Relaxed point defects in PAs3Sb2In6 (P1)

Each is one defect in a periodic cell, named by the atoms that it adds and removes. Nearby atoms may have rearranged, and its site needn't be the most stable one. Unless it was free, the lattice is the bulk crystal's, which may come from another functional.

In in place of one As atom (As11In25P4Sb8, charge -4), loosely relaxed in r2SCAN+rVV10:
48
Lattice="7.561 0.0012 -7.183 -7.5614 -0.0015 -7.1835 0.0021 13.095 -7.183" pbc="T T T"
In 0.682 11.881 -18.702
As -0.677 9.741 -17.96
In -0.4 5.487 -15.449
In 3.335 11.995 -15.354
In -0.718 9.73 -15.302
In -4.24 12.069 -15.328
In 3.215 7.789 -15.099
P 0.669 3.366 -14.459
As 0.659 7.673 -14.35
P -3.141 9.916 -14.444
Sb -6.906 12.024 -14.372
Sb 0.652 12.04 -14.414
P 4.467 9.9 -14.349
Sb -2.951 5.737 -14.204
In 1.111 3.469 -11.863
In -3.119 9.822 -11.871
In 4.415 9.799 -11.752
In -7.089 7.513 -11.688
In 0.572 7.555 -11.665
In 0.665 11.849 -11.582
In -3.045 5.337 -11.449
In 3.871 4.267 -11.109
Sb -0.688 1.243 -10.921
As 6.647 5.446 -10.855
Sb 3.265 7.38 -10.881
As -4.281 11.954 -10.855
As -4.508 3.236 -10.838
As -0.529 5.343 -10.75
As -0.694 9.717 -10.806
As 3.187 11.94 -10.801
Sb -4.448 7.654 -10.721
In 2.152 1.477 -9.7
In -4.481 3.309 -8.195
In 3.183 3.659 -8.218
In -0.57 1.396 -8.066
In -0.565 5.46 -8.103
In 3.102 7.886 -8.125
In -0.73 9.731 -8.132
In 6.894 1.318 -7.999
As -3.125 1.188 -7.281
As 4.347 1.224 -7.254
As 0.62 7.672 -7.186
P 0.722 3.439 -7.139
Sb -3.124 5.443 -6.919
In 4.211 1.054 -4.625
In -3.348 1.37 -4.617
In 0.562 3.452 -4.569
Sb -0.673 1.083 -3.631

In in place of one As atom (As11In25P4Sb8, charge +3, atomic moments summing to 0.5 μB), relaxed in r2SCAN+rVV10:
48
Lattice="7.561 0.0012 -7.183 -7.5614 -0.0015 -7.1835 0.0021 13.095 -7.183" pbc="T T T"
In 0.689 11.875 -18.775
As -0.681 9.796 -17.935
In -0.468 5.438 -15.323
In -0.763 9.73 -15.291
In -4.263 11.941 -15.288
In 3.266 11.914 -15.284
In 3.091 7.797 -15.142
P 0.611 3.313 -14.418
As 0.577 7.648 -14.389
P 4.424 9.825 -14.381
P -3.133 9.852 -14.358
Sb 0.633 11.968 -14.336
In 0.482 3.476 -11.885
In 0.462 7.647 -11.759
In -7.051 7.693 -11.753
In -3.061 9.921 -11.807
In 4.505 9.921 -11.841
In -3.217 1.082 -11.681
In 4.625 5.641 -11.655
In -3.189 5.334 -11.568
In 0.781 11.837 -11.541
As -4.467 3.205 -10.79
In 3.108 3.258 -10.789
As -0.692 5.505 -10.776
Sb -4.439 7.692 -10.771
As -0.66 9.794 -10.77
As 3.281 11.967 -10.752
Sb -0.574 1.13 -10.739
Sb 3.078 7.732 -10.737
As -4.397 11.923 -10.74
In -4.566 3.149 -8.146
In -0.479 5.42 -8.127
In -0.766 9.716 -8.14
In 6.91 1.228 -7.961
In -0.678 1.232 -7.927
In 3.078 7.841 -7.931
In 3.073 3.119 -7.824
As 4.412 1.007 -7.16
As -3.21 1.093 -7.193
P 0.629 3.3 -7.22
Sb -3.155 5.404 -7.228
Sb 4.434 5.468 -7.231
As 0.563 7.64 -7.197
Sb 0.646 11.956 -7.201
In -3.137 0.867 -4.57
In 0.687 3.353 -4.64
Sb -0.564 1.097 -3.583
As -0.515 5.447 -3.602

In in place of one As atom (As11In25P4Sb8, charge +1, atomic moments summing to 0.5 μB), relaxed in r2SCAN+rVV10:
48
Lattice="7.561 0.0012 -7.183 -7.5614 -0.0015 -7.1835 0.0021 13.095 -7.183" pbc="T T T"
In 0.703 11.902 -18.729
As -0.644 9.79 -17.961
In -4.25 11.773 -15.466
In -0.571 5.485 -15.326
In -0.722 9.702 -15.32
In 3.391 11.923 -15.291
In 3.125 7.783 -15.143
As 0.601 7.637 -14.374
P -3.104 9.801 -14.37
P 4.514 9.813 -14.389
Sb 0.759 11.885 -14.356
Sb -6.847 12.035 -14.365
P 0.509 3.411 -14.341
In 0.674 3.4 -11.781
In -3.082 9.933 -11.801
In 4.518 9.903 -11.84
In -3.265 1.14 -11.719
In -7.042 7.632 -11.724
In 0.518 7.637 -11.738
In 4.473 5.367 -11.572
In 0.68 11.889 -11.558
In -3.083 5.376 -11.544
As 3.223 11.979 -10.871
Sb -0.629 1.142 -10.751
As -4.476 3.287 -10.79
As -0.585 5.467 -10.764
Sb -4.419 7.708 -10.76
Sb 3.147 7.707 -10.784
As -0.659 9.788 -10.781
As -4.345 11.995 -10.757
As 3.082 3.311 -10.712
In -4.742 3.191 -8.148
In 2.994 3.175 -8.074
In -0.53 5.406 -8.128
In -0.689 9.726 -8.144
In 3.074 7.785 -7.984
In -0.543 1.116 -7.932
In 6.892 1.303 -7.927
In -3.247 1.13 -7.171
As 4.373 1.096 -7.182
P 0.603 3.298 -7.198
Sb -3.176 5.378 -7.191
Sb 4.368 5.452 -7.163
As 0.575 7.634 -7.184
In 0.686 3.4 -4.643
In -3.26 1.154 -4.348
Sb -0.587 1.154 -3.553
As -0.589 5.455 -3.6

In in place of one As atom (As11In25P4Sb8, charge -1, atomic moments summing to 0.5 μB), relaxed in r2SCAN+rVV10:
48
Lattice="7.561 0.0012 -7.183 -7.5614 -0.0015 -7.1835 0.0021 13.095 -7.183" pbc="T T T"
In 0.746 11.848 -18.743
As -0.661 9.78 -17.933
As 3.207 11.947 -17.831
In -4.198 11.891 -15.454
In -0.521 5.488 -15.351
In -0.734 9.752 -15.276
In 3.333 11.928 -15.203
In 3.135 7.812 -15.136
P 0.592 3.435 -14.362
Sb -3.135 5.48 -14.351
As 0.604 7.666 -14.374
P -3.137 9.821 -14.375
P 4.501 9.823 -14.362
Sb -6.835 11.998 -14.369
Sb 0.674 12.001 -14.354
In 0.734 3.404 -11.807
In -3.113 9.935 -11.801
In 4.499 9.878 -11.816
In -3.266 1.103 -11.717
In -7.058 7.626 -11.724
In 0.501 7.619 -11.729
In 4.451 5.303 -11.576
In -3.079 5.351 -11.559
In 0.641 11.92 -11.559
Sb -0.582 1.124 -10.856
As 3.19 11.95 -10.884
As -4.494 3.276 -10.849
As -0.581 5.438 -10.751
Sb -4.423 7.683 -10.764
Sb 3.14 7.662 -10.779
As -0.675 9.781 -10.793
As 3.107 3.247 -10.676
In -4.646 3.137 -8.21
In -0.622 1.248 -8.058
In 3.026 3.219 -8.057
In -0.525 5.43 -8.098
In -0.708 9.767 -8.148
In 3.086 7.798 -7.971
In 6.933 1.31 -7.863
As 4.38 1.111 -7.173
P 0.633 3.324 -7.208
Sb -3.195 5.398 -7.207
As 0.574 7.664 -7.188
In -3.204 1.119 -7.126
In 0.642 3.327 -4.658
In -3.304 1.055 -4.432
As -0.594 5.431 -3.627
Sb -0.646 1.144 -3.475

In in place of one As atom (As11In25P4Sb8, charge -3, atomic moments summing to 0.5 μB), loosely relaxed in r2SCAN+rVV10:
48
Lattice="7.561 0.0012 -7.183 -7.5614 -0.0015 -7.1835 0.0021 13.095 -7.183" pbc="T T T"
In 0.735 11.923 -18.722
As -0.65 9.784 -17.965
In -0.423 5.482 -15.449
In 3.349 12.012 -15.368
In -0.728 9.727 -15.305
In -4.232 12.038 -15.338
In 3.178 7.773 -15.069
P 0.649 3.361 -14.474
P -3.147 9.898 -14.424
P 4.45 9.897 -14.363
Sb -6.896 12.021 -14.381
Sb 0.662 12.032 -14.431
As 0.627 7.664 -14.335
Sb -2.963 5.728 -14.192
In 1.034 3.564 -11.904
In -3.147 9.797 -11.845
In 4.452 9.779 -11.769
In -7.125 7.524 -11.678
In 0.542 7.583 -11.647
In 0.677 11.834 -11.606
In -3.063 5.317 -11.439
In 3.826 4.275 -11.091
Sb -0.652 1.281 -10.934
As 6.619 5.421 -10.851
Sb 3.235 7.376 -10.865
As -4.221 12.005 -10.883
As -4.491 3.202 -10.835
As -0.714 9.737 -10.796
As 3.192 11.893 -10.807
As -0.567 5.387 -10.706
Sb -4.481 7.62 -10.7
In 2.223 1.585 -9.86
In -4.494 3.296 -8.202
In 3.181 3.639 -8.152
In -0.554 1.393 -8.073
In -0.575 5.443 -8.052
In 3.088 7.876 -8.105
In -0.732 9.735 -8.125
In 6.88 1.302 -7.996
As -3.109 1.174 -7.327
As 4.341 1.228 -7.238
As 0.602 7.667 -7.17
P 0.73 3.425 -7.129
Sb -3.155 5.41 -6.893
In -3.217 1.374 -4.675
In 4.235 1.011 -4.603
In 0.591 3.463 -4.558
Sb -0.604 1.083 -3.626

In in place of one P atom (As12In25P3Sb8, charge +2, atomic moments summing to 1.1 μB), relaxed in r2SCAN+rVV10:
48
Lattice="7.561 0.0012 -7.183 -7.5614 -0.0015 -7.1835 0.0021 13.095 -7.183" pbc="T T T"
In 0.732 11.867 -18.739
As -0.681 9.807 -17.969
In -0.793 9.728 -15.35
In -4.268 11.909 -15.345
In 3.327 11.949 -15.316
In -0.539 5.432 -15.223
In 3.046 7.842 -15.159
P 0.645 3.332 -14.364
As 0.537 7.69 -14.365
P -3.136 9.846 -14.363
P 4.411 9.848 -14.371
Sb -6.882 11.948 -14.355
Sb 0.685 11.931 -14.327
In 0.705 3.405 -11.809
In -3.082 9.91 -11.804
In 4.47 9.915 -11.822
In -3.298 1.097 -11.703
In -7.054 7.646 -11.696
In 0.515 7.698 -11.74
In -3.13 5.342 -11.551
In 4.502 5.39 -11.552
In 0.702 11.883 -11.517
As 3.167 3.231 -10.891
As -0.599 5.489 -10.875
Sb -0.622 1.13 -10.846
Sb -4.422 7.692 -10.768
Sb 3.132 7.696 -10.771
As -4.341 11.97 -10.767
As 3.218 11.98 -10.787
As -4.418 3.239 -10.698
As 6.96 5.502 -10.678
As -0.682 9.804 -10.75
In 3.273 3.053 -8.299
In -0.616 5.614 -8.269
In -0.794 0.991 -8.095
In -4.521 3.197 -8.06
In -0.778 9.72 -8.118
In 3.085 7.815 -7.98
In 6.97 1.238 -7.92
As 4.451 1.031 -7.159
As -3.231 1.062 -7.189
In 0.702 3.363 -7.161
Sb 4.335 5.419 -7.167
Sb -3.177 5.487 -7.168
As 0.585 7.681 -7.158
In -3.246 1.032 -4.558
In 0.681 3.406 -4.361
Sb -0.646 1.106 -3.544

In in place of one P atom (As12In25P3Sb8, charge -2), loosely relaxed in r2SCAN+rVV10:
48
Lattice="7.561 0.0012 -7.183 -7.5614 -0.0015 -7.1835 0.0021 13.095 -7.183" pbc="T T T"
In 0.699 11.849 -18.722
As -0.682 9.752 -17.963
In -4.337 11.9 -15.358
In -0.76 9.708 -15.313
In 3.286 12.01 -15.27
In -0.475 5.478 -15.189
In 3.099 7.843 -15.172
As 0.613 7.694 -14.356
P -3.144 9.85 -14.388
P 4.407 9.886 -14.38
Sb 0.596 11.965 -14.415
P 0.666 3.339 -14.347
Sb -6.929 11.971 -14.335
In 0.695 3.353 -11.778
In -3.111 9.901 -11.818
In 4.455 9.888 -11.811
In -3.3 1.093 -11.746
In -7.083 7.586 -11.748
In 0.516 7.655 -11.732
In -3.135 5.275 -11.59
In 4.55 5.356 -11.605
In 0.657 11.91 -11.605
As 3.196 3.226 -10.926
As -0.615 5.476 -10.881
Sb -0.665 1.079 -10.809
Sb -4.434 7.653 -10.802
As -0.684 9.8 -10.786
As 3.177 11.968 -10.822
Sb 3.143 7.65 -10.745
As -4.354 11.968 -10.747
As -4.388 3.204 -10.599
As 6.986 5.465 -10.634
In 3.06 3.151 -8.293
In -0.433 5.513 -8.243
In -0.785 9.8 -8.141
In -0.78 1.244 -7.99
In -4.457 3.202 -7.967
In 6.927 1.258 -7.88
In 3.098 7.788 -7.921
As -3.275 0.97 -7.197
As 4.405 1.125 -7.2
Sb 4.42 5.395 -7.206
Sb -3.084 5.539 -7.215
As 0.55 7.744 -7.212
In 0.651 3.329 -7.119
In -3.204 1.019 -4.57
In 0.757 3.406 -4.446
Sb -0.62 1.131 -3.487

In in place of one P atom (As12In25P3Sb8, charge -4), loosely relaxed in r2SCAN+rVV10:
48
Lattice="7.561 0.0012 -7.183 -7.5614 -0.0015 -7.1835 0.0021 13.095 -7.183" pbc="T T T"
In 0.59 11.892 -18.704
As -0.694 9.721 -17.937
As 3.129 11.953 -17.942
In -0.402 5.436 -15.352
In -0.695 9.833 -15.255
In 3.242 12.034 -15.256
In -4.233 12.055 -15.285
In 3.141 7.841 -15.167
Sb 0.538 12.257 -14.488
P 0.714 3.307 -14.415
As 0.61 7.686 -14.4
P -3.123 9.895 -14.383
P 4.441 9.923 -14.401
Sb -6.884 11.989 -14.326
In 0.655 3.239 -11.852
In 0.494 7.534 -11.755
In -7.073 7.567 -11.777
In -3.114 9.92 -11.81
In 4.469 9.919 -11.812
In -3.206 1.067 -11.706
In 0.709 11.827 -11.72
In -3.177 5.212 -11.642
In 4.482 5.3 -11.59
As 3.113 3.187 -10.858
As -0.637 5.355 -10.879
As -0.655 9.737 -10.852
Sb -4.415 7.636 -10.81
Sb 3.135 7.65 -10.776
As 3.178 11.969 -10.783
As -4.554 3.127 -10.714
Sb -0.656 1.117 -10.533
In 2.662 3.048 -8.187
In -0.406 5.156 -8.218
In -0.746 9.823 -8.198
In -4.397 3.108 -8.059
In 3.119 7.808 -7.924
In 6.88 1.256 -7.846
In -0.129 2.239 -7.569
As -2.901 1.072 -7.274
Sb 4.475 5.336 -7.315
As 0.51 7.695 -7.274
As 4.349 1.167 -7.168
Sb -3.086 5.49 -7.223
In 1.653 5.07 -6.103
In -3.354 1.006 -4.682
In 0.484 2.916 -4.691
As -0.565 5.308 -3.616
Sb -0.825 0.829 -3.411

In in place of one P atom (As12In25P3Sb8, charge +3, atomic moments summing to 0.5 μB), relaxed in r2SCAN+rVV10:
48
Lattice="7.561 0.0012 -7.183 -7.5614 -0.0015 -7.1835 0.0021 13.095 -7.183" pbc="T T T"
In 0.719 11.886 -18.732
As -0.677 9.815 -17.967
In -0.792 9.714 -15.351
In -0.507 5.434 -15.263
In -4.289 11.889 -15.336
In 3.33 11.95 -15.34
In 3.037 7.863 -15.139
P 0.659 3.342 -14.384
As 0.531 7.675 -14.359
P -3.131 9.845 -14.365
P 4.407 9.859 -14.366
Sb -6.905 11.967 -14.361
Sb -3.164 5.461 -14.348
Sb 0.697 11.908 -14.333
In 0.708 3.402 -11.817
In -3.076 9.907 -11.81
In 4.477 9.922 -11.819
In -3.261 1.068 -11.721
In -7.025 7.679 -11.701
In 0.515 7.671 -11.721
In 4.459 5.367 -11.553
In -3.08 5.379 -11.543
In 0.724 11.843 -11.529
Sb -0.613 1.148 -10.791
As -4.398 3.245 -10.794
As 3.133 3.238 -10.802
As -0.569 5.463 -10.802
Sb 3.139 7.698 -10.782
As -0.682 9.789 -10.751
As -4.346 11.961 -10.786
As 3.223 11.982 -10.778
As 6.943 5.522 -10.739
Sb -4.409 7.695 -10.748
In 3.324 3.075 -8.185
In -0.632 5.661 -8.182
In -4.53 3.206 -8.134
In -0.792 9.734 -8.122
In -0.876 0.915 -8.034
In 7.005 1.262 -7.979
In 3.097 7.821 -7.994
As 4.509 1.001 -7.181
As -3.311 1.071 -7.186
In 0.656 3.282 -7.244
Sb -3.219 5.479 -7.177
As 0.605 7.722 -7.153
In -3.31 1.059 -4.543
In 0.672 3.41 -4.284
Sb -0.662 1.08 -3.629

In in place of one P atom (As12In25P3Sb8, charge +1, atomic moments summing to 0.6 μB), relaxed in r2SCAN+rVV10:
48
Lattice="7.561 0.0012 -7.183 -7.5614 -0.0015 -7.1835 0.0021 13.095 -7.183" pbc="T T T"
In 0.739 11.876 -18.75
As -0.678 9.817 -17.971
In -0.797 9.73 -15.344
In -4.251 11.918 -15.334
In 3.346 11.943 -15.311
In -0.575 5.429 -15.205
In 3.004 7.845 -15.16
P 0.664 3.345 -14.362
P -3.14 9.834 -14.37
P 4.405 9.834 -14.375
Sb -6.861 11.936 -14.368
As 0.502 7.69 -14.349
Sb 0.695 11.922 -14.343
In 0.72 3.429 -11.798
In -3.089 9.913 -11.807
In 4.466 9.915 -11.821
In -3.314 1.1 -11.713
In -7.055 7.66 -11.719
In 0.505 7.689 -11.715
In -3.108 5.338 -11.58
In 4.496 5.384 -11.551
In 0.697 11.911 -11.528
Sb -0.628 1.14 -10.89
As 3.176 3.225 -10.867
As -0.603 5.488 -10.824
Sb -4.422 7.685 -10.777
Sb 3.131 7.696 -10.758
As -0.683 9.822 -10.76
As -4.331 11.989 -10.772
As 3.212 11.981 -10.786
As -4.417 3.25 -10.696
As 6.951 5.533 -10.66
In 3.164 2.902 -8.262
In -0.644 5.541 -8.174
In -0.697 1.029 -8.138
In -0.783 9.731 -8.127
In -4.494 3.208 -8.049
In 3.071 7.787 -7.956
In 7.014 1.239 -7.919
As 4.523 0.988 -7.159
As -3.159 1.072 -7.221
In 0.71 3.383 -7.153
Sb 4.287 5.344 -7.2
Sb -3.23 5.531 -7.164
As 0.552 7.687 -7.179
In -3.235 1.053 -4.585
In 0.683 3.461 -4.372
Sb -0.637 1.144 -3.552

In in place of one P atom (As12In25P3Sb8, charge -1, atomic moments summing to 0.6 μB), relaxed in r2SCAN+rVV10:
48
Lattice="7.561 0.0012 -7.183 -7.5614 -0.0015 -7.1835 0.0021 13.095 -7.183" pbc="T T T"
In 0.733 11.849 -18.734
As -0.675 9.775 -17.97
In -4.281 11.927 -15.351
In -0.783 9.74 -15.329
In 3.317 11.984 -15.274
In -0.548 5.469 -15.184
In 3.051 7.846 -15.177
P 0.651 3.347 -14.355
As 0.557 7.711 -14.359
P -3.148 9.846 -14.379
P 4.41 9.861 -14.378
Sb 0.639 11.969 -14.377
Sb -6.88 11.946 -14.345
In 0.701 3.392 -11.799
In -3.094 9.909 -11.811
In 4.463 9.896 -11.815
In -3.325 1.11 -11.722
In -7.075 7.599 -11.735
In 0.519 7.681 -11.736
In -3.145 5.286 -11.595
In 4.551 5.377 -11.577
In 0.671 11.92 -11.559
Sb -0.647 1.099 -10.874
As 3.196 3.224 -10.943
As -0.625 5.494 -10.898
Sb -4.427 7.667 -10.802
As -0.678 9.81 -10.768
As 3.196 11.973 -10.809
Sb 3.141 7.669 -10.745
As -4.335 11.978 -10.746
As -4.399 3.222 -10.594
As 6.986 5.477 -10.627
In 3.074 3.019 -8.337
In -0.548 5.485 -8.265
In -0.705 1.188 -8.095
In -0.772 9.755 -8.124
In -4.476 3.21 -7.967
In 6.952 1.238 -7.863
In 3.074 7.786 -7.929
As -3.189 1.023 -7.205
As 4.434 1.082 -7.171
Sb 4.322 5.351 -7.211
Sb -3.146 5.551 -7.185
As 0.533 7.68 -7.202
In 0.69 3.382 -7.097
In -3.193 1.022 -4.576
In 0.737 3.401 -4.413
Sb -0.625 1.133 -3.471

In in place of one P atom (As12In25P3Sb8, charge -3, atomic moments summing to 0.5 μB), loosely relaxed in r2SCAN+rVV10:
48
Lattice="7.561 0.0012 -7.183 -7.5614 -0.0015 -7.1835 0.0021 13.095 -7.183" pbc="T T T"
In 0.619 11.91 -18.663
As -0.684 9.728 -17.949
As 3.156 11.958 -17.926
In -0.421 5.484 -15.336
In -0.72 9.858 -15.271
In -4.198 12.05 -15.267
In 3.136 7.856 -15.191
In 3.281 12.016 -15.241
Sb 0.576 12.262 -14.466
P 0.693 3.341 -14.415
As 0.609 7.734 -14.406
P -3.137 9.86 -14.383
P 4.466 9.907 -14.396
Sb -6.85 12.025 -14.293
In 0.654 3.259 -11.86
In 0.487 7.568 -11.764
In -3.104 9.916 -11.806
In 4.466 9.912 -11.811
In -3.211 5.203 -11.68
In 0.724 11.829 -11.695
In -3.197 1.075 -11.64
In 4.5 5.312 -11.586
As 3.124 3.191 -10.884
As -0.673 5.376 -10.937
Sb -4.423 7.633 -10.833
Sb 3.127 7.647 -10.79
As -0.65 9.751 -10.824
As 3.194 11.965 -10.76
As -4.565 3.135 -10.703
Sb -0.624 1.156 -10.499
In -0.544 5.16 -8.293
In 2.748 2.945 -8.242
In -0.705 9.846 -8.162
In -4.43 3.105 -8.048
In 3.083 7.78 -7.951
In 6.897 1.274 -7.834
In -0.079 2.254 -7.527
Sb 4.437 5.295 -7.35
As -2.871 1.106 -7.273
As 0.468 7.64 -7.301
Sb -3.152 5.491 -7.216
As 4.391 1.127 -7.111
In 1.566 4.943 -6.276
In -3.34 1.007 -4.687
In 0.483 2.926 -4.602
In 0.477 7.565 -4.608
As -0.552 5.312 -3.607
Sb -0.825 0.823 -3.394

Sb in place of one In atom (As12In23P4Sb9, charge -2), relaxed in r2SCAN+rVV10:
48
Lattice="7.561 0.0012 -7.183 -7.5614 -0.0015 -7.1835 0.0021 13.095 -7.183" pbc="T T T"
In 0.746 11.875 -18.66
As -0.67 9.773 -17.961
In -0.524 5.39 -15.28
In -0.738 9.787 -15.314
In -4.324 11.923 -15.313
In 3.022 7.754 -15.153
In 3.433 12.103 -15.207
P 0.695 3.286 -14.446
As 0.511 7.666 -14.371
P 4.356 9.839 -14.393
P -3.101 9.879 -14.357
Sb 0.706 12.019 -14.366
Sb -6.926 11.862 -14.29
In 0.746 3.397 -11.911
In -3.151 1.012 -11.757
In 4.619 5.388 -11.796
In -3.067 9.922 -11.785
In 4.451 9.853 -11.819
In -7.036 7.607 -11.732
In 0.523 7.597 -11.733
In -3.158 5.255 -11.576
In 0.721 11.876 -11.55
As 3.233 3.309 -10.984
As -0.618 5.405 -10.872
Sb 3.164 7.606 -10.768
Sb -4.406 7.668 -10.802
As -0.637 9.761 -10.767
As 3.24 11.948 -10.777
Sb -0.537 1.168 -10.706
As -4.4 3.13 -10.72
As -4.302 11.989 -10.704
Sb 2.47 3.531 -8.431
In 0.204 5.289 -8.332
In -0.819 9.685 -8.118
In -4.41 3.275 -8.038
In -0.651 1.298 -7.876
In 3.141 7.845 -7.944
In 6.917 1.152 -7.827
Sb -2.915 5.577 -7.385
As -3.24 1.012 -7.215
As 4.405 1.291 -7.182
Sb 4.329 5.366 -7.227
As 0.607 7.653 -7.206
P -0.562 3.474 -6.663
In -3.176 1.037 -4.572
In 0.733 3.296 -4.529
Sb -0.599 1.063 -3.454
As -0.531 5.438 -3.534

Sb in place of one In atom (As12In23P4Sb9, charge -4), loosely relaxed in r2SCAN+rVV10:
48
Lattice="7.561 0.0012 -7.183 -7.5614 -0.0015 -7.1835 0.0021 13.095 -7.183" pbc="T T T"
In 0.806 11.903 -18.707
As -0.625 9.799 -17.987
In -0.473 5.334 -15.294
In -0.789 9.768 -15.332
In -4.431 11.846 -15.338
In 3.41 12.185 -15.284
In 2.917 7.924 -15.167
P 0.864 3.309 -14.429
P -3.167 9.804 -14.395
P 4.345 9.928 -14.415
Sb 0.705 11.978 -14.396
As 0.457 7.663 -14.343
In 0.959 3.387 -11.871
In -3.191 1.131 -11.789
In 4.637 5.221 -11.783
In -7.002 7.617 -11.753
In -3.082 9.943 -11.813
In 4.477 9.891 -11.835
In 0.585 7.585 -11.674
In -3.021 5.277 -11.611
In 0.733 11.889 -11.561
Sb -0.533 1.188 -10.821
As -0.499 5.364 -10.8
Sb 3.26 7.592 -10.797
Sb -4.37 7.679 -10.794
As -0.636 9.76 -10.79
As 3.261 11.985 -10.82
As -4.223 12.096 -10.797
As -4.357 3.225 -10.665
As 3.293 3.253 -10.676
In -0.181 5.206 -8.134
In -0.829 9.627 -8.13
In -0.513 1.319 -8.01
In -4.163 3.226 -8.017
In 3.19 7.679 -7.952
In 6.948 1.279 -7.883
Sb 1.947 3.305 -7.516
Sb -3.034 5.77 -7.356
As -3.146 0.833 -7.316
Sb 4.36 5.192 -7.258
As 4.37 1.41 -7.249
As 0.623 7.597 -7.229
Sb 0.527 11.878 -7.158
P -1.175 3.309 -6.625
In 0.823 3.376 -4.821
In -3.078 1.222 -4.703
As -0.461 5.424 -3.592
Sb -0.486 1.154 -3.535

Sb in place of one In atom (As12In23P4Sb9, charge -6), loosely relaxed in r2SCAN+rVV10:
48
Lattice="7.561 0.0012 -7.183 -7.5614 -0.0015 -7.1835 0.0021 13.095 -7.183" pbc="T T T"
In 0.795 12.04 -18.522
As -0.628 9.835 -17.944
In -0.506 5.443 -15.283
In -0.775 9.793 -15.288
In -4.615 11.819 -15.293
In 3.386 12.3 -15.324
In 2.975 7.98 -15.172
P 0.776 3.376 -14.434
P -3.171 9.859 -14.374
Sb 0.671 12.049 -14.361
As 0.516 7.701 -14.307
P 4.277 10.02 -14.328
In 5.226 12.927 -12.57
In 0.99 3.415 -11.854
In 4.752 5.056 -11.874
In -3.057 9.884 -11.808
In -6.997 7.677 -11.747
In 4.402 9.893 -11.714
In -3.066 5.162 -11.602
In 0.613 7.608 -11.63
In 0.782 11.892 -11.512
Sb -0.625 1.334 -10.754
As -4.13 2.925 -10.796
As -0.519 5.39 -10.826
Sb 3.304 7.466 -10.792
Sb -4.356 7.626 -10.805
As -4.179 12.045 -10.8
As -0.633 9.783 -10.735
As 3.269 12.053 -10.73
As 3.31 3.262 -10.644
In -4.353 3.266 -8.213
In -0.236 5.265 -8.143
In 6.86 1.378 -8.027
In 3.164 7.734 -7.951
In -0.887 9.729 -8.042
In -0.794 1.283 -7.934
Sb 1.89 3.446 -7.517
Sb -3.085 5.72 -7.397
As -3.373 0.899 -7.274
As 4.323 1.526 -7.269
Sb 4.345 5.254 -7.265
As 0.581 7.67 -7.223
Sb 0.345 11.997 -6.981
P -1.031 3.324 -6.518
In -3.121 1.21 -4.673
In 1.053 3.456 -4.742
Sb -0.459 1.206 -3.641
As -0.408 5.452 -3.587

Sb in place of one In atom (As12In23P4Sb9, charge -1, atomic moments summing to 0.5 μB), loosely relaxed in r2SCAN+rVV10:
48
Lattice="7.561 0.0012 -7.183 -7.5614 -0.0015 -7.1835 0.0021 13.095 -7.183" pbc="T T T"
In 0.739 11.864 -18.697
As -0.652 9.76 -17.976
In -0.475 5.414 -15.27
In -0.756 9.777 -15.332
In -4.363 11.925 -15.336
In 3.372 12.085 -15.266
In 3.044 7.797 -15.153
P 0.71 3.306 -14.41
As 0.532 7.688 -14.36
P -3.123 9.883 -14.377
P 4.37 9.874 -14.398
Sb 0.679 12.006 -14.381
In 0.771 3.365 -11.867
In -3.201 1.062 -11.77
In -3.062 9.915 -11.808
In 4.475 9.873 -11.829
In 4.625 5.366 -11.721
In -7.011 7.596 -11.73
In 0.555 7.615 -11.723
In 0.729 11.862 -11.569
In -3.102 5.274 -11.546
As 3.246 3.273 -10.904
As -0.555 5.404 -10.846
Sb 3.193 7.623 -10.773
Sb -4.378 7.669 -10.795
As -0.637 9.762 -10.778
As 3.244 11.965 -10.805
Sb -0.568 1.144 -10.748
As -4.392 3.172 -10.714
As -4.311 11.983 -10.746
Sb 2.576 3.443 -8.307
In -0.013 5.281 -8.245
In -0.807 9.684 -8.131
In -4.413 3.259 -8.035
In 3.138 7.839 -7.958
In 6.916 1.226 -7.891
In -0.695 1.255 -7.927
Sb -2.96 5.569 -7.321
As -3.263 1.002 -7.225
As 4.363 1.294 -7.23
Sb 4.38 5.39 -7.201
As 0.613 7.638 -7.205
Sb 0.588 11.904 -7.136
P -0.585 3.4 -6.641
In -3.169 1.026 -4.586
In 0.754 3.314 -4.527
Sb -0.582 1.068 -3.501
As -0.508 5.436 -3.523

Sb in place of one In atom (As12In23P4Sb9, charge -3, atomic moments summing to 0.5 μB), loosely relaxed in r2SCAN+rVV10:
48
Lattice="7.561 0.0012 -7.183 -7.5614 -0.0015 -7.1835 0.0021 13.095 -7.183" pbc="T T T"
In 0.746 11.9 -18.657
As -0.653 9.783 -17.951
In -0.736 9.783 -15.291
In -4.33 11.938 -15.31
In -0.572 5.481 -15.209
In 3.436 12.112 -15.226
In 3.056 7.799 -15.139
P 0.685 3.327 -14.478
P -3.109 9.881 -14.356
P 4.402 9.87 -14.386
Sb 0.711 12.018 -14.366
As 0.568 7.704 -14.334
Sb -6.938 11.888 -14.291
In 0.732 3.412 -11.942
In -3.205 1.044 -11.781
In 4.652 5.361 -11.752
In -3.072 9.924 -11.781
In 4.463 9.868 -11.808
In -3.111 5.325 -11.69
In -7.017 7.62 -11.744
In 0.546 7.588 -11.694
In 0.711 11.876 -11.544
As 3.201 3.277 -10.991
Sb -0.586 1.184 -10.756
As -0.615 5.409 -10.834
Sb -4.398 7.682 -10.779
As -0.639 9.756 -10.758
As 3.228 11.956 -10.781
As -4.369 3.206 -10.736
As 7.057 5.482 -10.665
Sb 3.198 7.613 -10.748
As -4.292 12.016 -10.725
Sb 2.179 3.157 -8.524
In 0.17 5.195 -8.261
In -4.404 3.278 -8.052
In -0.77 9.657 -8.103
In -0.52 1.356 -7.925
In 3.237 7.76 -7.908
In 6.888 1.191 -7.822
Sb -2.928 5.597 -7.352
As -3.172 1.017 -7.28
Sb 4.287 5.207 -7.306
As 4.347 1.334 -7.222
As 0.661 7.606 -7.221
P -0.655 3.448 -6.549
In -3.17 1.062 -4.641
In 0.739 3.321 -4.471
Sb -0.609 1.063 -3.448
